Relaxed point defects in Zn8Te2Se5S (P3m1)

Each is one defect in a periodic cell, named by the atoms that it adds and removes. Nearby atoms may have rearranged, and its site needn't be the most stable one. Unless it was free, the lattice is the bulk crystal's, which may come from another functional.

One Se vacancy (S7Se34Te14Zn56, charge -1, atomic moments summing to 0.5 μB), relaxed in r2SCAN:
111
Lattice="-8.1184 -7.0307 0 -10.148 3.5154 0 -2.0296 3.5154 -26.6416" pbc="T T T"
Zn -9.909 -1.088 -26.61
Te -12.063 2.244 -24.244
Te -8.142 2.254 -24.221
Te -14.177 -1.244 -24.03
Te -16.159 2.275 -24.029
Te -4.051 2.282 -24.009
Te -10.141 5.824 -24.036
Te -10.093 -1.212 -23.95
Zn -14.07 1.135 -23.062
Zn -6.143 1.135 -23.06
Zn -12.149 4.546 -23.092
Zn -8.114 4.585 -23.094
Zn -12.143 -2.398 -22.989
Zn -8.045 -2.389 -22.968
Zn -10.092 1.185 -22.958
Te -12.161 -2.389 -20.353
Te -14.171 1.136 -20.403
Te -6.094 1.136 -20.402
Te -12.173 4.631 -20.42
Te -8.1 4.632 -20.419
Te -8.089 -2.399 -20.337
Te -10.135 1.142 -20.336
Zn -14.207 -1.211 -19.351
Zn -4.054 2.281 -19.352
Zn -18.258 -1.254 -19.349
Zn -10.131 -1.22 -19.319
Zn -6.055 -1.21 -19.342
Zn -12.173 2.31 -19.302
Zn -8.094 2.307 -19.307
Se -18.265 -1.191 -16.88
Se -14.211 -1.181 -16.88
Se -10.149 -1.185 -16.859
Se -6.082 -1.181 -16.876
Se -12.172 2.334 -16.851
Se -8.11 2.332 -16.854
Se -4.052 2.32 -16.882
Zn -12.184 -2.359 -16.075
Zn -8.112 -2.352 -16.073
Zn -16.237 -2.343 -16.062
Zn -14.204 1.165 -16.067
Zn -10.14 1.168 -16.059
Zn -6.077 1.168 -16.059
Zn -12.169 4.686 -16.053
Se -16.25 -2.336 -13.589
Se -12.198 -2.335 -13.593
Se -8.127 -2.332 -13.599
Se -14.217 1.18 -13.592
Se -10.164 1.187 -13.581
Se -6.097 1.179 -13.588
Se -2.04 1.188 -13.583
Zn -18.278 -1.158 -12.761
Zn -10.162 -1.169 -12.768
Zn -6.1 -1.171 -12.765
Zn -8.129 2.348 -12.752
Zn -12.201 2.354 -12.75
Zn -14.229 -1.16 -12.75
Zn -4.076 2.349 -12.748
S -8.145 -4.655 -10.42
S -14.237 -1.136 -10.406
S -10.166 -1.14 -10.425
S -6.116 -1.14 -10.424
S -12.206 2.377 -10.406
S -8.141 2.384 -10.41
S -4.079 2.375 -10.405
Zn -16.272 -2.292 -9.713
Zn -12.199 -2.299 -9.729
Zn -8.136 -2.31 -9.737
Zn -14.244 1.22 -9.713
Zn -10.171 1.213 -9.73
Zn -6.112 1.206 -9.727
Zn -2.044 1.209 -9.709
Se -16.279 -2.275 -7.251
Se -12.199 -2.29 -7.277
Se -8.153 -2.288 -7.282
Se -10.183 1.231 -7.276
Se -6.113 1.21 -7.27
Se -14.259 1.25 -7.257
Se -2.026 1.24 -7.249
Zn -12.201 -4.649 -6.463
Zn -14.232 -1.112 -6.472
Zn -10.164 -1.117 -6.455
Zn -8.143 2.396 -6.462
Zn -8.139 -4.591 -6.357
Zn -6.166 -1.131 -6.386
Zn -12.216 2.404 -6.448
Se -12.173 -4.651 -4.025
Se -14.216 -1.105 -4.032
Se -10.166 -1.095 -4.013
Se -12.225 2.428 -4.005
Se -8.127 2.419 -4.026
Se -8.123 -4.48 -3.884
Se -6.179 -1.13 -3.939
Zn -10.104 -5.767 -3.181
Zn -16.262 -2.258 -3.219
Zn -12.19 -2.294 -3.249
Zn -4.108 -2.274 -3.183
Zn -6.086 1.242 -3.162
Zn -10.18 1.267 -3.244
Zn -8.21 -2.063 -2.694
Se -16.076 -2.388 -0.784
Se -11.986 -2.366 -0.815
Se -4.183 -2.337 -0.756
Se -6.042 1.031 -0.765
Se -10.136 1.197 -0.807
Se -10.016 -5.789 -0.731
Zn -9.686 -1.276 -0.477
Zn -6.82 -2.138 -0.198
Zn -12.18 -4.736 -0.062
Zn -14.028 -1.162 -0.062
Zn -8.004 2.276 -0.066
Zn -2.071 -1.148 -0.011

One Te vacancy (S7Se35Te13Zn56, charge +2), relaxed in r2SCAN:
111
Lattice="-8.1184 -7.0307 0 -10.148 3.5154 0 -2.0296 3.5154 -26.6416" pbc="T T T"
Te -14.157 -1.141 -24.034
Te -12.224 2.252 -24.019
Te -8.104 2.261 -24.027
Te -16.307 2.414 -24.026
Te -3.946 2.392 -24.026
Te -10.175 5.864 -24.025
Zn -8.091 4.661 -22.998
Zn -14.306 1.184 -22.89
Zn -5.997 1.236 -22.893
Zn -12.146 4.614 -22.892
Zn -12.506 -2.522 -22.729
Zn -17.914 0.97 -22.731
Zn -10.156 1.576 -22.738
Te -8.126 4.681 -20.371
Te -14.215 1.163 -20.307
Te -6.091 1.167 -20.309
Te -12.185 4.681 -20.306
Te -8.119 -2.35 -20.243
Te -12.199 -2.346 -20.235
Te -10.146 1.164 -20.243
Zn -18.264 -1.218 -19.231
Zn -14.271 -1.17 -19.218
Zn -10.159 -1.189 -19.207
Zn -6.067 -1.173 -19.21
Zn -12.204 2.344 -19.214
Zn -4.072 2.307 -19.207
Zn -8.094 2.365 -19.226
Se -18.26 -1.18 -16.821
Se -14.213 -1.171 -16.812
Se -10.143 -1.169 -16.809
Se -6.088 -1.172 -16.804
Se -12.18 2.34 -16.806
Se -8.106 2.35 -16.816
Se -4.053 2.337 -16.803
Zn -16.234 -2.335 -15.992
Zn -12.178 -2.34 -16.011
Zn -8.11 -2.35 -15.997
Zn -14.208 1.171 -15.994
Zn -10.139 1.189 -16.002
Zn -6.082 1.175 -15.992
Zn -12.164 4.691 -15.996
Se -16.236 -2.34 -13.56
Se -12.181 -2.342 -13.574
Se -8.123 -2.341 -13.563
Se -14.207 1.17 -13.559
Se -10.145 1.172 -13.565
Se -6.093 1.174 -13.558
Se -2.031 1.171 -13.561
Zn -18.27 -1.177 -12.756
Zn -10.159 -1.175 -12.756
Zn -6.092 -1.178 -12.753
Zn -12.176 2.333 -12.756
Zn -4.063 2.343 -12.752
Zn -14.204 -1.178 -12.749
Zn -8.124 2.347 -12.747
S -8.119 -4.689 -10.423
S -14.209 -1.175 -10.418
S -10.145 -1.173 -10.424
S -6.091 -1.177 -10.42
S -12.178 2.344 -10.423
S -8.118 2.344 -10.416
S -4.052 2.343 -10.419
Zn -16.239 -2.335 -9.779
Zn -12.175 -2.338 -9.784
Zn -8.116 -2.348 -9.775
Zn -14.202 1.174 -9.784
Zn -10.153 1.179 -9.786
Zn -6.079 1.175 -9.785
Zn -2.021 1.169 -9.774
Se -16.24 -2.342 -7.306
Se -12.178 -2.346 -7.319
Se -8.12 -2.345 -7.303
Se -14.208 1.175 -7.32
Se -10.149 1.172 -7.323
Se -6.096 1.172 -7.32
Se -2.031 1.169 -7.303
Zn -12.19 -4.697 -6.572
Zn -8.122 -4.696 -6.557
Zn -14.207 -1.172 -6.575
Zn -10.156 -1.171 -6.569
Zn -6.087 -1.172 -6.567
Zn -12.178 2.33 -6.57
Zn -8.126 2.336 -6.568
Se -12.188 -4.677 -4.088
Se -14.202 -1.164 -4.088
Se -10.153 -1.171 -4.083
Se -6.076 -1.161 -4.082
Se -12.176 2.33 -4.087
Se -8.119 2.335 -4.083
Se -8.122 -4.689 -4.033
Zn -10.187 -5.878 -3.352
Zn -16.201 -2.358 -3.338
Zn -12.178 -2.333 -3.326
Zn -8.107 -2.298 -3.339
Zn -4.055 -2.337 -3.323
Zn -10.147 1.176 -3.325
Zn -6.084 1.185 -3.319
Se -10.189 -5.877 -0.838
Se -16.207 -2.371 -0.823
Se -12.19 -2.337 -0.824
Se -8.123 -2.305 -0.824
Se -4.054 -2.332 -0.822
Se -10.155 1.164 -0.825
Se -6.09 1.167 -0.819
Zn -8.126 -4.695 -0.732
Zn -12.201 -4.674 -0.069
Zn -14.204 -1.153 -0.068
Zn -10.177 -1.176 -0.059
Zn -6.077 -1.175 -0.058
Zn -2.021 -1.188 -0.063
Zn -8.13 2.304 -0.063

One Te vacancy (S7Se35Te13Zn56, charge -2), relaxed in r2SCAN:
111
Lattice="-8.1184 -7.0307 0 -10.148 3.5154 0 -2.0296 3.5154 -26.6416" pbc="T T T"
Zn -12.2 2.39 -26.562
Zn -8.137 2.395 -26.561
Zn -4.042 2.431 -26.563
Zn -14.152 -1.142 -26.536
Zn -16.307 2.387 -26.532
Zn -10.148 5.935 -26.546
Zn -10.172 -0.931 -26.401
Zn -10.182 -0.099 -24.163
Te -12.121 2.055 -23.973
Te -8.328 2.128 -23.968
Te -13.934 -1.372 -23.908
Te -16.503 2.313 -23.897
Te -3.916 2.387 -23.932
Te -10.09 5.971 -23.915
Zn -14.362 1.066 -23.075
Zn -12.04 4.475 -23.073
Zn -11.385 -2.161 -22.958
Zn -6.079 1.246 -23.042
Zn -8.051 4.554 -23.015
Zn -8.856 -2.108 -22.95
Te -10.142 1.102 -20.486
Te -14.224 1.142 -20.381
Te -6.087 1.177 -20.36
Te -12.169 4.609 -20.385
Te -12.136 -2.363 -20.311
Te -8.148 -2.357 -20.302
Te -8.117 4.636 -20.35
Zn -18.287 -1.203 -19.354
Zn -6.099 -1.187 -19.351
Zn -12.105 2.235 -19.367
Zn -14.201 -1.21 -19.35
Zn -8.203 2.252 -19.347
Zn -4.03 2.307 -19.347
Zn -10.149 -1.128 -19.238
Se -18.263 -1.199 -16.856
Se -14.207 -1.187 -16.856
Se -6.085 -1.182 -16.858
Se -12.175 2.316 -16.87
Se -8.118 2.317 -16.858
Se -4.05 2.317 -16.857
Se -10.143 -1.183 -16.782
Zn -16.232 -2.367 -16.086
Zn -12.18 -2.365 -16.081
Zn -8.102 -2.361 -16.074
Zn -14.206 1.164 -16.082
Zn -10.148 1.175 -16.067
Zn -6.083 1.166 -16.08
Zn -12.171 4.662 -16.082
Se -16.241 -2.344 -13.593
Se -12.183 -2.35 -13.589
Se -8.117 -2.349 -13.581
Se -14.206 1.167 -13.588
Se -10.148 1.174 -13.576
Se -6.095 1.17 -13.589
Se -2.032 1.167 -13.59
Zn -18.271 -1.183 -12.78
Zn -14.211 -1.182 -12.79
Zn -10.157 -1.179 -12.787
Zn -6.089 -1.179 -12.786
Zn -12.181 2.334 -12.783
Zn -8.123 2.347 -12.782
Zn -4.067 2.336 -12.791
S -8.117 -4.686 -10.429
S -14.208 -1.164 -10.438
S -10.152 -1.168 -10.433
S -6.09 -1.165 -10.435
S -4.059 2.345 -10.439
S -12.179 2.352 -10.43
S -8.116 2.354 -10.432
Zn -16.23 -2.329 -9.76
Zn -12.183 -2.339 -9.77
Zn -8.118 -2.337 -9.763
Zn -14.208 1.184 -9.764
Zn -10.148 1.185 -9.766
Zn -6.083 1.186 -9.767
Zn -2.029 1.182 -9.756
Se -16.24 -2.32 -7.295
Se -12.191 -2.32 -7.31
Se -8.124 -2.3 -7.302
Se -14.206 1.19 -7.302
Se -10.15 1.214 -7.303
Se -6.088 1.208 -7.306
Se -2.04 1.202 -7.293
Zn -12.189 -4.659 -6.459
Zn -8.125 -4.653 -6.481
Zn -14.215 -1.153 -6.454
Zn -10.175 -1.135 -6.494
Zn -6.08 -1.135 -6.487
Zn -12.186 2.367 -6.458
Zn -8.114 2.362 -6.455
Se -10.19 -1.117 -4.057
Se -6.055 -1.102 -4.053
Se -12.178 -4.643 -4.019
Se -8.124 -4.627 -4.049
Se -14.222 -1.126 -4.011
Se -12.172 2.393 -4.017
Se -8.114 2.391 -4.013
Zn -8.115 -2.242 -3.287
Zn -10.137 -5.797 -3.179
Zn -16.259 -2.284 -3.164
Zn -12.197 -2.302 -3.17
Zn -4.05 -2.293 -3.171
Zn -10.14 1.219 -3.18
Zn -6.082 1.231 -3.163
Se -8.134 -2.163 -0.907
Se -10.095 -5.776 -0.762
Se -16.308 -2.261 -0.744
Se -12.223 -2.29 -0.729
Se -4.047 -2.28 -0.736
Se -10.146 1.233 -0.743
Se -6.067 1.248 -0.723

One Te vacancy (S7Se35Te13Zn56, charge -1, atomic moments summing to 0.5 μB), loosely relaxed in r2SCAN:
111
Lattice="-8.1184 -7.0307 0 -10.148 3.5154 0 -2.0296 3.5154 -26.6416" pbc="T T T"
Zn -16.288 2.391 -26.551
Zn -12.219 2.382 -26.565
Zn -8.118 2.402 -26.566
Zn -4.04 2.399 -26.562
Zn -10.151 5.918 -26.558
Zn -14.18 -1.137 -26.543
Zn -10.168 -0.981 -26.429
Zn -10.183 0.018 -23.958
Te -12.137 2.048 -23.973
Te -8.305 2.135 -23.972
Te -13.992 -1.372 -23.918
Te -16.452 2.33 -23.914
Te -3.905 2.386 -23.932
Te -10.112 5.982 -23.93
Zn -11.487 -2.139 -23.02
Zn -8.769 -2.078 -23.015
Zn -14.358 1.048 -23.014
Zn -6.066 1.248 -23.002
Zn -12.034 4.48 -23.03
Zn -8.096 4.572 -22.959
Te -10.156 1.096 -20.53
Te -12.12 -2.358 -20.37
Te -8.163 -2.35 -20.366
Te -14.23 1.142 -20.367
Te -12.16 4.599 -20.379
Te -6.086 1.178 -20.35
Te -8.109 4.631 -20.331
Zn -18.28 -1.192 -19.367
Zn -14.18 -1.21 -19.355
Zn -6.112 -1.196 -19.357
Zn -12.105 2.225 -19.361
Zn -4.018 2.317 -19.358
Zn -10.149 -1.124 -19.253
Zn -8.223 2.233 -19.344
Se -18.261 -1.187 -16.883
Se -14.2 -1.19 -16.877
Se -6.092 -1.184 -16.879
Se -12.175 2.32 -16.882
Se -8.126 2.316 -16.871
Se -4.052 2.324 -16.882
Se -10.145 -1.178 -16.812
Zn -16.232 -2.363 -16.094
Zn -12.176 -2.362 -16.083
Zn -8.108 -2.356 -16.074
Zn -14.207 1.164 -16.09
Zn -10.152 1.176 -16.062
Zn -6.086 1.166 -16.086
Zn -12.17 4.675 -16.091
Se -16.239 -2.342 -13.607
Se -12.182 -2.346 -13.601
Se -8.119 -2.346 -13.591
Se -14.206 1.171 -13.604
Se -10.148 1.174 -13.583
Se -6.092 1.171 -13.602
Se -2.032 1.17 -13.606
Zn -18.271 -1.183 -12.788
Zn -14.212 -1.176 -12.794
Zn -10.158 -1.178 -12.783
Zn -6.088 -1.178 -12.79
Zn -12.181 2.338 -12.789
Zn -8.121 2.347 -12.788
Zn -4.065 2.339 -12.794
S -8.116 -4.684 -10.436
S -14.206 -1.161 -10.44
S -10.149 -1.167 -10.43
S -6.089 -1.164 -10.437
S -4.058 2.348 -10.44
S -12.179 2.356 -10.433
S -8.115 2.356 -10.435
Zn -16.23 -2.325 -9.767
Zn -12.179 -2.335 -9.767
Zn -8.116 -2.337 -9.765
Zn -14.207 1.186 -9.763
Zn -10.147 1.186 -9.766
Zn -6.082 1.187 -9.766
Zn -2.027 1.186 -9.758
Se -16.24 -2.318 -7.292
Se -12.185 -2.318 -7.295
Se -8.122 -2.304 -7.295
Se -14.208 1.195 -7.289
Se -10.149 1.21 -7.292
Se -6.088 1.203 -7.294
Se -2.035 1.201 -7.286
Zn -12.186 -4.662 -6.466
Zn -8.123 -4.653 -6.492
Zn -14.216 -1.153 -6.461
Zn -10.163 -1.14 -6.488
Zn -6.088 -1.142 -6.477
Zn -12.184 2.369 -6.459
Zn -8.114 2.367 -6.461
Se -12.169 -4.648 -4.007
Se -8.121 -4.641 -4.036
Se -14.223 -1.126 -4.002
Se -10.175 -1.128 -4.031
Se -6.08 -1.115 -4.022
Se -12.168 2.389 -4
Se -8.111 2.395 -4.001
Zn -8.124 -2.286 -3.253
Zn -10.127 -5.799 -3.174
Zn -16.258 -2.282 -3.164
Zn -12.197 -2.3 -3.183
Zn -4.054 -2.29 -3.181
Zn -10.132 1.213 -3.186
Zn -6.08 1.23 -3.176
Se -8.13 -2.221 -0.827
Se -10.096 -5.782 -0.721
Se -16.309 -2.26 -0.712
Se -12.223 -2.298 -0.733
Se -4.048 -2.282 -0.735
Se -10.14 1.215 -0.738
Se -6.075 1.239 -0.726

One Zn vacancy (S7Se35Te14Zn55, charge -2), relaxed in r2SCAN:
111
Lattice="-8.1184 -7.0307 0 -10.148 3.5154 0 -2.0296 3.5154 -26.6416" pbc="T T T"
Zn -14.204 -1.176 -26.574
Zn -12.188 2.338 -26.591
Zn -8.118 2.342 -26.574
Zn -4.067 2.334 -26.573
Zn -10.162 -1.159 -26.479
Zn -16.224 2.354 -26.482
Zn -10.149 5.849 -26.482
Te -14.189 -1.166 -23.962
Te -8.128 2.346 -23.963
Te -4.062 2.344 -23.962
Te -12.175 2.354 -23.973
Te -9.913 -1.297 -23.925
Te -18.25 -0.914 -23.924
Te -16.449 2.222 -23.927
Zn -12.067 -2.273 -23.028
Zn -10.166 1.056 -23.028
Zn -6.083 1.07 -23.03
Zn -14.295 1.257 -23.029
Zn -8.202 4.743 -23.032
Zn -12.063 4.754 -23.034
Te -8.127 -2.346 -20.524
Te -12.168 -2.333 -20.359
Te -10.171 1.138 -20.359
Te -6.097 1.144 -20.359
Te -14.239 1.199 -20.356
Te -12.157 4.696 -20.359
Te -8.151 4.696 -20.364
Zn -14.221 -1.17 -19.375
Zn -8.138 2.335 -19.372
Zn -4.07 2.332 -19.363
Zn -10.065 -1.242 -19.338
Zn -6.203 -1.234 -19.334
Zn -18.276 -1.065 -19.338
Zn -12.187 2.341 -19.344
Se -14.209 -1.173 -16.874
Se -12.176 2.341 -16.855
Se -8.12 2.343 -16.872
Se -4.058 2.344 -16.865
Se -18.262 -1.174 -16.849
Se -10.145 -1.174 -16.848
Se -6.091 -1.174 -16.844
Zn -16.232 -2.341 -16.088
Zn -12.177 -2.333 -16.093
Zn -8.116 -2.344 -16.079
Zn -14.206 1.169 -16.086
Zn -10.14 1.174 -16.083
Zn -6.09 1.179 -16.088
Zn -12.172 4.694 -16.089
Se -16.238 -2.342 -13.598
Se -12.181 -2.343 -13.6
Se -8.121 -2.345 -13.587
Se -14.207 1.169 -13.594
Se -10.145 1.173 -13.592
Se -6.091 1.174 -13.596
Se -2.034 1.173 -13.597
Zn -18.272 -1.182 -12.795
Zn -14.21 -1.182 -12.798
Zn -10.156 -1.178 -12.795
Zn -6.091 -1.178 -12.799
Zn -12.177 2.339 -12.804
Zn -8.121 2.346 -12.796
Zn -4.064 2.343 -12.8
S -8.12 -4.694 -10.443
S -14.208 -1.173 -10.445
S -10.151 -1.174 -10.442
S -6.088 -1.173 -10.445
S -12.178 2.339 -10.448
S -8.117 2.344 -10.443
S -4.056 2.341 -10.447
Zn -16.236 -2.339 -9.775
Zn -12.18 -2.345 -9.769
Zn -8.116 -2.346 -9.775
Zn -14.206 1.175 -9.77
Zn -10.148 1.178 -9.773
Zn -6.081 1.177 -9.776
Zn -2.028 1.164 -9.774
Se -16.239 -2.345 -7.315
Se -12.18 -2.348 -7.309
Se -8.118 -2.346 -7.314
Se -14.206 1.173 -7.311
Se -10.151 1.174 -7.312
Se -6.091 1.172 -7.314
Se -2.034 1.172 -7.314
Zn -12.183 -4.699 -6.477
Zn -8.122 -4.699 -6.491
Zn -14.215 -1.177 -6.489
Zn -10.15 -1.178 -6.49
Zn -6.09 -1.177 -6.489
Zn -12.181 2.345 -6.482
Zn -8.121 2.341 -6.483
Se -8.116 -4.691 -4.05
Se -12.174 -4.692 -4.037
Se -14.206 -1.176 -4.049
Se -10.143 -1.17 -4.046
Se -6.085 -1.177 -4.045
Se -12.176 2.341 -4.042
Se -8.113 2.348 -4.043
Zn -10.135 -5.857 -3.191
Zn -4.053 -2.351 -3.197
Zn -16.234 -2.332 -3.17
Zn -12.171 -2.336 -3.201
Zn -8.114 -2.347 -3.2
Zn -10.14 1.184 -3.195
Zn -6.087 1.171 -3.192
Se -10.141 -5.857 -0.766
Se -16.238 -2.336 -0.763
Se -12.186 -2.341 -0.774
Se -8.12 -2.341 -0.773
Se -4.061 -2.345 -0.772
Se -10.146 1.178 -0.768
Se -6.092 1.176 -0.765

One Zn vacancy (S7Se35Te14Zn55, charge -1, atomic moments summing to 0.7 μB), relaxed in r2SCAN:
111
Lattice="-8.1184 -7.0307 0 -10.148 3.5154 0 -2.0296 3.5154 -26.6416" pbc="T T T"
Zn -14.198 -1.171 -26.613
Zn -16.273 2.332 -26.557
Zn -12.19 2.336 -26.621
Zn -8.123 2.34 -26.613
Zn -4.055 2.337 -26.615
Zn -10.143 -1.169 -26.521
Zn -10.136 5.831 -26.506
Te -14.144 -1.184 -23.974
Te -12.241 2.349 -23.976
Te -4.058 2.316 -23.971
Te -8.167 2.36 -23.975
Te -9.887 -1.288 -23.935
Te -18.231 -0.914 -23.935
Te -16.47 2.245 -23.949
Zn -12.049 -2.325 -22.969
Zn -10.207 1.067 -23.011
Zn -6.136 1.105 -22.987
Zn -14.334 1.19 -22.968
Zn -12.055 4.736 -23.001
Zn -8.18 4.741 -23.005
Te -8.124 -2.334 -20.534
Te -10.172 1.146 -20.358
Te -12.15 4.705 -20.355
Te -8.14 4.701 -20.358
Te -12.154 -2.324 -20.339
Te -14.248 1.202 -20.336
Te -6.101 1.154 -20.345
Zn -14.214 -1.165 -19.341
Zn -10.043 -1.224 -19.309
Zn -6.212 -1.221 -19.302
Zn -18.262 -1.047 -19.325
Zn -8.143 2.347 -19.343
Zn -4.064 2.339 -19.342
Zn -12.184 2.354 -19.33
Se -18.261 -1.168 -16.855
Se -14.204 -1.172 -16.868
Se -12.177 2.343 -16.86
Se -8.12 2.347 -16.867
Se -4.057 2.343 -16.868
Se -10.14 -1.173 -16.844
Se -6.093 -1.172 -16.839
Zn -16.232 -2.335 -16.075
Zn -12.173 -2.337 -16.082
Zn -8.115 -2.346 -16.058
Zn -14.205 1.172 -16.075
Zn -10.144 1.177 -16.072
Zn -6.088 1.182 -16.077
Zn -12.169 4.696 -16.082
Se -16.238 -2.341 -13.597
Se -12.179 -2.343 -13.601
Se -8.122 -2.345 -13.582
Se -14.206 1.169 -13.596
Se -10.146 1.172 -13.595
Se -6.091 1.174 -13.598
Se -2.031 1.174 -13.601
Zn -18.271 -1.182 -12.785
Zn -14.208 -1.182 -12.792
Zn -10.157 -1.177 -12.784
Zn -6.089 -1.178 -12.791
Zn -12.176 2.339 -12.799
Zn -8.121 2.346 -12.791
Zn -4.063 2.342 -12.795
S -8.12 -4.694 -10.438
S -14.207 -1.174 -10.443
S -10.151 -1.174 -10.437
S -6.086 -1.173 -10.441
S -12.177 2.339 -10.447
S -8.116 2.343 -10.442
S -4.055 2.341 -10.446
Zn -16.235 -2.339 -9.775
Zn -12.179 -2.345 -9.768
Zn -8.115 -2.345 -9.773
Zn -14.204 1.175 -9.768
Zn -10.147 1.179 -9.772
Zn -6.08 1.177 -9.776
Zn -2.028 1.163 -9.773
Se -16.238 -2.343 -7.312
Se -12.179 -2.349 -7.305
Se -8.118 -2.344 -7.309
Se -14.204 1.173 -7.306
Se -10.15 1.174 -7.308
Se -6.09 1.172 -7.311
Se -2.033 1.171 -7.311
Zn -12.182 -4.7 -6.489
Zn -8.123 -4.698 -6.503
Zn -14.212 -1.178 -6.499
Zn -10.15 -1.178 -6.498
Zn -6.088 -1.176 -6.498
Zn -12.179 2.345 -6.49
Zn -8.12 2.342 -6.498
Se -8.118 -4.69 -4.053
Se -12.169 -4.692 -4.036
Se -14.206 -1.176 -4.047
Se -10.146 -1.171 -4.043
Se -6.085 -1.176 -4.043
Se -12.174 2.342 -4.037
Se -8.112 2.345 -4.048
Zn -10.131 -5.856 -3.209
Zn -16.24 -2.336 -3.212
Zn -12.173 -2.339 -3.221
Zn -8.115 -2.347 -3.224
Zn -4.053 -2.348 -3.217
Zn -10.137 1.182 -3.218
Zn -6.084 1.175 -3.218
Se -10.131 -5.852 -0.765
Se -16.25 -2.36 -0.787
Se -12.198 -2.334 -0.772
Se -8.124 -2.347 -0.778
Se -4.059 -2.349 -0.771
Se -10.135 1.175 -0.772
Se -6.081 1.175 -0.775

One interstitial S atom (S8Se35Te14Zn56, charge -2), relaxed in r2SCAN:
113
Lattice="-8.1184 -7.0307 0 -10.148 3.5154 0 -2.0296 3.5154 -26.6416" pbc="T T T"
Te -14.19 -1.162 -24.009
Te -10.133 -1.167 -24.009
Te -16.22 2.348 -24.011
Te -8.107 2.349 -24.005
Te -12.162 2.353 -24.012
Te -4.046 2.356 -24.01
Te -10.141 5.867 -24.018
Zn -8.099 -2.332 -22.95
Zn -10.135 1.183 -22.952
Zn -6.072 1.181 -22.953
Zn -12.167 4.7 -22.951
Zn -8.106 4.703 -22.958
Zn -12.16 -2.331 -22.947
Zn -14.189 1.189 -22.95
Te -8.127 4.698 -20.351
Te -12.187 -2.345 -20.34
Te -8.128 -2.342 -20.342
Te -14.216 1.177 -20.345
Te -10.166 1.173 -20.345
Te -6.092 1.17 -20.346
Te -12.18 4.693 -20.344
Zn -18.277 -1.176 -19.26
Zn -14.215 -1.171 -19.277
Zn -10.159 -1.178 -19.266
Zn -6.104 -1.18 -19.274
Zn -8.131 2.342 -19.3
Zn -4.068 2.336 -19.265
Zn -12.193 2.35 -19.272
Se -14.182 -1.163 -16.861
Se -6.102 -1.194 -16.859
Se -8.119 2.343 -16.886
Se -12.199 2.369 -16.856
Se -18.253 -1.184 -16.841
Se -10.144 -1.157 -16.848
Se -4.075 2.344 -16.848
Zn -8.13 -2.352 -15.987
Zn -16.191 -2.35 -16.023
Zn -12.16 -2.337 -15.996
Zn -14.211 1.178 -16.014
Zn -10.162 1.216 -16.031
Zn -6.11 1.151 -16.032
Zn -12.181 4.716 -15.98
Se -12.138 -2.361 -13.578
Se -8.161 -2.356 -13.57
Se -16.183 -2.348 -13.621
Se -6.142 1.125 -13.627
Se -14.219 1.175 -13.59
Se -10.191 1.232 -13.625
Se -2.039 1.235 -13.564
Zn -14.15 -1.194 -12.774
Zn -6.139 -1.219 -12.769
Zn -8.14 2.342 -12.768
Zn -12.209 2.412 -12.783
Zn -4.143 2.312 -12.653
Zn -18.225 -1.182 -12.618
Zn -10.161 -1.121 -12.623
S -10.089 -3.506 -10.558
S -13.904 -1.133 -10.454
S -12.352 2.61 -10.458
S -17.648 -1.535 -10.445
S -6.181 -1.432 -10.446
S -10.173 -0.489 -10.444
S -4.673 2.09 -10.447
S -8.138 2.33 -10.444
Zn -8.003 -2.868 -9.808
Zn -15.714 -2.475 -9.829
Zn -11.768 -2.095 -9.831
Zn -6.424 0.829 -9.821
Zn -14.181 1.176 -9.83
Zn -2.501 1.411 -9.83
Zn -10.31 1.658 -9.82
Se -16.13 -2.363 -7.304
Se -8.086 -2.362 -7.346
Se -12.137 -2.327 -7.344
Se -6.133 1.115 -7.299
Se -14.19 1.177 -7.324
Se -2.038 1.186 -7.349
Se -10.159 1.263 -7.303
Zn -10.118 -1.139 -6.65
Zn -12.197 -4.696 -6.635
Zn -8.076 -4.714 -6.646
Zn -14.148 -1.168 -6.542
Zn -6.085 -1.209 -6.536
Zn -8.105 2.346 -6.518
Zn -12.191 2.379 -6.537
Se -12.164 -4.682 -4.103
Se -8.097 -4.698 -4.105
Se -10.112 -1.16 -4.111
Se -14.167 -1.159 -4.047
Se -6.067 -1.179 -4.043
Se -12.169 2.348 -4.044
Se -8.097 2.351 -4.03
Zn -10.132 -5.84 -3.315
Zn -8.105 -2.351 -3.318
Zn -16.212 -2.322 -3.302
Zn -12.126 -2.335 -3.323
Zn -4.038 -2.335 -3.266
Zn -10.128 1.173 -3.303
Zn -6.057 1.183 -3.301
Se -10.136 -5.848 -0.819
Se -16.228 -2.333 -0.813
Se -12.162 -2.334 -0.824
Se -8.109 -2.339 -0.824
Se -4.046 -2.335 -0.787
Se -10.135 1.173 -0.814
Se -6.068 1.175 -0.812
Zn -12.164 -4.678 -0.02
Zn -8.114 -4.682 -0.019
Zn -14.197 -1.176 -0.019
Zn -10.139 -1.174 -0.02
Zn -6.088 -1.172 -0.014
Zn -2.01 -1.167 -0.019
Zn -8.104 2.344 -0.035
